Relaxed crystal structures

Li5Fe3F12 (P1), relaxed in r2SCAN+U:
{"group": "P1", "cell": {"a": 5.061, "b": 5.086, "c": 9.784, "alpha": 89.76, "beta": 75.1, "gamma": 60.26}, "sites": [["Li", "1a", 0, 0, 0], ["Li", "1a", 0.0012, 0.4926, 0.4697], ["Li", "1a", 0.2782, 0.3606, 0.0698], ["Li", "1a", 0.4818, 0.258, 0.7619], ["Li", "1a", 0.5233, 0.7278, 0.2019], ["Fe", "1a", 0.2848, 0.8548, 0.5443], ["Fe", "1a", 0.7914, 0.102, 0.288], ["Fe", "1a", 0.793, 0.6008, 0.7982], ["F", "1a", 0.0508, 0.127, 0.4059], ["F", "1a", 0.0718, 0.6139, 0.8926], ["F", "1a", 0.1856, 0.2592, 0.6621], ["F", "1a", 0.2013, 0.7399, 0.1423], ["F", "1a", 0.3727, 0.4941, 0.4058], ["F", "1a", 0.4129, 0.9729, 0.892], ["F", "1a", 0.5827, 0.0519, 0.1479], ["F", "1a", 0.5863, 0.5528, 0.6603], ["F", "1a", 0.6817, 0.8058, 0.4093], ["F", "1a", 0.7072, 0.3135, 0.894], ["F", "1a", 0.883, 0.8659, 0.661], ["F", "1a", 0.8986, 0.3576, 0.1395]]}

Li5Fe3F12 (P1), relaxed in r2SCAN+U:
{"group": "P1", "cell": {"a": 5.071, "b": 5.529, "c": 7.423, "alpha": 84.29, "beta": 89.32, "gamma": 89.29}, "sites": [["Fe", "1a", 0, 0.99, 0.995], ["Fe", "1a", 0.5011, 0.4798, 0.9953], ["Fe", "1a", -0.0028, 0.9985, 0.4982], ["Li", "1a", 0.4966, 0.4597, 0.4926], ["Li", "1a", 0.0085, 0.4205, 0.2066], ["Li", "1a", 0.5093, 0.8698, 0.2119], ["Li", "1a", -0.0078, 0.4273, 0.6967], ["Li", "1a", 0.4928, 0.8705, 0.6908], ["F", "1a", 0.1318, 0.3459, 0.9358], ["F", "1a", 0.8095, 0.678, 0.1007], ["F", "1a", 0.6877, 0.1585, 0.1007], ["F", "1a", 0.3402, 0.8423, 0.9325], ["F", "1a", 0.1622, 0.0209, 0.2607], ["F", "1a", 0.8305, 0.0159, 0.7381], ["F", "1a", 0.2914, 0.1715, 0.5929], ["F", "1a", 0.6768, 0.843, 0.4413], ["F", "1a", 0.8495, 0.3254, 0.4399], ["F", "1a", 0.1798, 0.7008, 0.5841], ["F", "1a", 0.3524, 0.5278, 0.246], ["F", "1a", 0.6387, 0.5238, 0.7437]]}

Li2FeF4 (P21/c), relaxed in r2SCAN+U:
{"group": "P2_1/c", "cell": {"a": 6.001, "b": 4.94, "c": 5.744, "beta": 108.85}, "sites": [["Fe", "2a", 0, 0, 0], ["Li", "4e", 0.3682, 0.4561, 0.2771], ["F", "4e", 0.3532, 0.1515, 0.0935], ["F", "4e", 0.1155, 0.6877, 0.2255]]}

Li5Fe3F12 (P1), relaxed in r2SCAN+U:
{"group": "P1", "cell": {"a": 5.058, "b": 5.086, "c": 9.645, "alpha": 75.56, "beta": 75.38, "gamma": 60.37}, "sites": [["Li", "1a", 0, 0, 0], ["Li", "1a", 0.0955, 0.1052, 0.6971], ["Li", "1a", 0.2514, 0.2479, 0.2519], ["Li", "1a", 0.6063, 0.6172, 0.1743], ["Li", "1a", 0.7473, 0.7463, 0.7532], ["Fe", "1a", 0.3472, 0.3533, 0.9485], ["Fe", "1a", 0.4946, 0.5093, 0.4924], ["Fe", "1a", 0.8573, 0.848, 0.4429], ["F", "1a", 0.0017, 0.3102, 0.0826], ["F", "1a", 0.0648, 0.7269, 0.8459], ["F", "1a", 0.0985, 0.4878, 0.6017], ["F", "1a", 0.2513, 0.8665, 0.3324], ["F", "1a", 0.3057, 0.6098, 0.0829], ["F", "1a", 0.3583, 0.0679, 0.8452], ["F", "1a", 0.4806, 0.8117, 0.5953], ["F", "1a", 0.5438, 0.2585, 0.3427], ["F", "1a", 0.6046, 0.0117, 0.0834], ["F", "1a", 0.7216, 0.3616, 0.8432], ["F", "1a", 0.8084, 0.0975, 0.5936], ["F", "1a", 0.8682, 0.5493, 0.3381]]}

Li5Fe3F12 (P1), relaxed in r2SCAN+U:
{"group": "P1", "cell": {"a": 5.054, "b": 5.07, "c": 9.539, "alpha": 75.2, "beta": 75, "gamma": 60.18}, "sites": [["Li", "1a", 0, 0, 0], ["Li", "1a", 0.077, 0.093, 0.7231], ["Li", "1a", 0.3389, 0.3372, 0.9754], ["Li", "1a", 0.436, 0.4309, 0.6775], ["Li", "1a", 0.8459, 0.867, 0.4257], ["Fe", "1a", 0.1845, 0.1876, 0.4339], ["Fe", "1a", 0.5991, 0.6038, 0.1935], ["Fe", "1a", 0.7436, 0.7497, 0.7433], ["F", "1a", 0.0793, 0.7179, 0.824], ["F", "1a", 0.1082, 0.4589, 0.5817], ["F", "1a", 0.2339, 0.8694, 0.331], ["F", "1a", 0.319, 0.6356, 0.0819], ["F", "1a", 0.3384, 0.0921, 0.8313], ["F", "1a", 0.4761, 0.8256, 0.5872], ["F", "1a", 0.5629, 0.2488, 0.3278], ["F", "1a", 0.6311, 0.9591, 0.0809], ["F", "1a", 0.6978, 0.359, 0.8259], ["F", "1a", 0.8223, 0.1083, 0.5826], ["F", "1a", 0.8566, 0.5767, 0.3276], ["F", "1a", 0.9545, 0.3266, 0.081]]}
